Relaxed structures: I4/mcm Fe2B(101) on Pnma NiSi(011)

2 cells of Fe2B(101) on 1 of NiSi(011), with [010] along [100]; the film is strained by +0.5% and −1.8% in the plane and +0.7% along its normal. The learned potential PET-MAD placed the film on the substrate, for up to three pairs of terminations. DFT then relaxed up to 6 Å on each side of the interface, with the rest of the substrate held and the rest of the film rigid, and the same atoms of each slab alone.

The interface (14 B, 28 Fe, 20 Ni and 20 Si atoms), relaxed in r2SCAN+rVV10:
82
Lattice="5.109 0 0 0 6.486 0 0 0 38.4" pbc="T T F"
Si 0.875 1.439 6.939
Si 1.681 4.678 6.931
Ni 2.554 0.145 7.662
Ni 5.108 3.39 7.662
Ni 2.486 2.756 7.908
Ni 0.07 5.998 7.902
Si 4.177 1.446 8.584
Si 3.487 4.692 8.581
Si 0.937 2.918 9.646
Si 1.618 6.159 9.646
Ni 2.607 1.607 10.38
Ni 5.057 4.851 10.38
Ni 0.027 1.036 10.707
Ni 2.529 4.28 10.71
Si 4.188 2.966 11.491
Si 3.477 6.21 11.489
Si 1.64 1.331 12.433
Si 0.914 4.574 12.433
Ni 5.068 0.033 13.209
Ni 2.595 3.276 13.209
Ni 0.041 2.69 13.559
Ni 2.513 5.933 13.559
Si 3.469 1.392 14.335
Si 4.195 4.635 14.335
Si 1.65 3.054 15.308
Si 0.907 6.265 15.305
Ni 5.06 1.744 16.031
Ni 2.588 4.982 16.116
Ni 2.524 1.162 16.395
Ni 0.02 4.403 16.421
Si 3.451 3.086 17.276
Si 4.216 6.356 17.257
Si 0.911 1.546 18.053
Si 1.588 4.798 18.214
Ni 2.601 0.273 18.834
Ni 4.999 3.552 18.914
Ni 2.484 2.862 19.355
Ni 0.042 6.174 19.356
Si 3.192 5.066 20.141
Si 0.4 1.94 20.344
Fe 1.251 4.082 21.134
Fe 3.75 0.768 21.153
Fe 1.377 0.12 21.546
B 2.199 2.143 21.46
B 4.776 5.393 21.492
Fe 3.909 3.362 21.551
Fe 3.012 5.303 22.739
Fe 0.458 2.069 22.774
B 4.749 0.094 22.962
B 2.192 3.334 22.952
Fe 3.06 1.425 23.313
Fe 0.508 4.661 23.312
Fe 1.309 0.186 24.349
Fe 3.86 3.432 24.351
B 4.729 1.515 24.698
B 2.175 4.76 24.69
Fe 1.338 2.787 24.906
Fe 3.888 6.027 24.903
Fe 3.023 1.497 26.011
Fe 0.468 4.742 26.009
B 4.736 2.789 26.266
B 2.182 6.032 26.266
Fe 0.481 0.849 26.537
Fe 3.035 4.092 26.537
Fe 1.329 2.812 27.63
Fe 3.883 6.055 27.63
B 2.182 0.872 27.902
B 4.736 4.115 27.902
Fe 3.883 2.175 28.173
Fe 1.329 5.418 28.173
Fe 0.481 0.895 29.266
Fe 3.035 4.138 29.266
B 2.182 2.198 29.538
B 4.736 5.441 29.538
Fe 3.035 0.258 29.809
Fe 0.481 3.501 29.809
Fe 3.883 2.221 30.902
Fe 1.329 5.464 30.902
B 4.736 0.281 31.174
B 2.182 3.524 31.174
Fe 1.329 1.584 31.445
Fe 3.883 4.827 31.445

The strained slab of I4/mcm Fe2B(101) alone (14 B and 28 Fe atoms), relaxed in r2SCAN+rVV10:
42
Lattice="5.109 0 0 0 6.486 0 0 0 24" pbc="T T F"
Fe 3.82 0.844 6.891
Fe 1.266 4.087 6.891
B 2.155 2.17 7.246
B 4.709 5.413 7.246
Fe 1.266 0.181 7.321
Fe 3.821 3.424 7.321
Fe 0.418 2.122 8.425
Fe 2.972 5.365 8.425
B 4.729 0.141 8.738
B 2.174 3.384 8.738
Fe 3.03 1.448 9.032
Fe 0.476 4.691 9.032
Fe 1.305 0.206 10.096
Fe 3.859 3.449 10.096
B 4.717 1.511 10.378
B 2.162 4.754 10.378
Fe 1.304 2.798 10.637
Fe 3.859 6.041 10.637
Fe 3.011 1.529 11.737
Fe 0.457 4.772 11.737
B 4.713 2.823 12
B 2.158 6.066 12
Fe 0.457 0.883 12.271
Fe 3.012 4.126 12.271
Fe 1.305 2.846 13.365
Fe 3.859 6.089 13.365
B 2.158 0.906 13.636
B 4.713 4.149 13.636
Fe 3.859 2.209 13.908
Fe 1.305 5.452 13.908
Fe 0.457 0.929 15.001
Fe 3.012 4.172 15.001
B 2.158 2.232 15.272
B 4.713 5.475 15.272
Fe 3.012 0.292 15.544
Fe 0.457 3.536 15.544
Fe 3.859 2.255 16.637
Fe 1.305 5.498 16.637
B 4.713 0.315 16.908
B 2.158 3.558 16.908
Fe 1.305 1.619 17.18
Fe 3.859 4.862 17.18
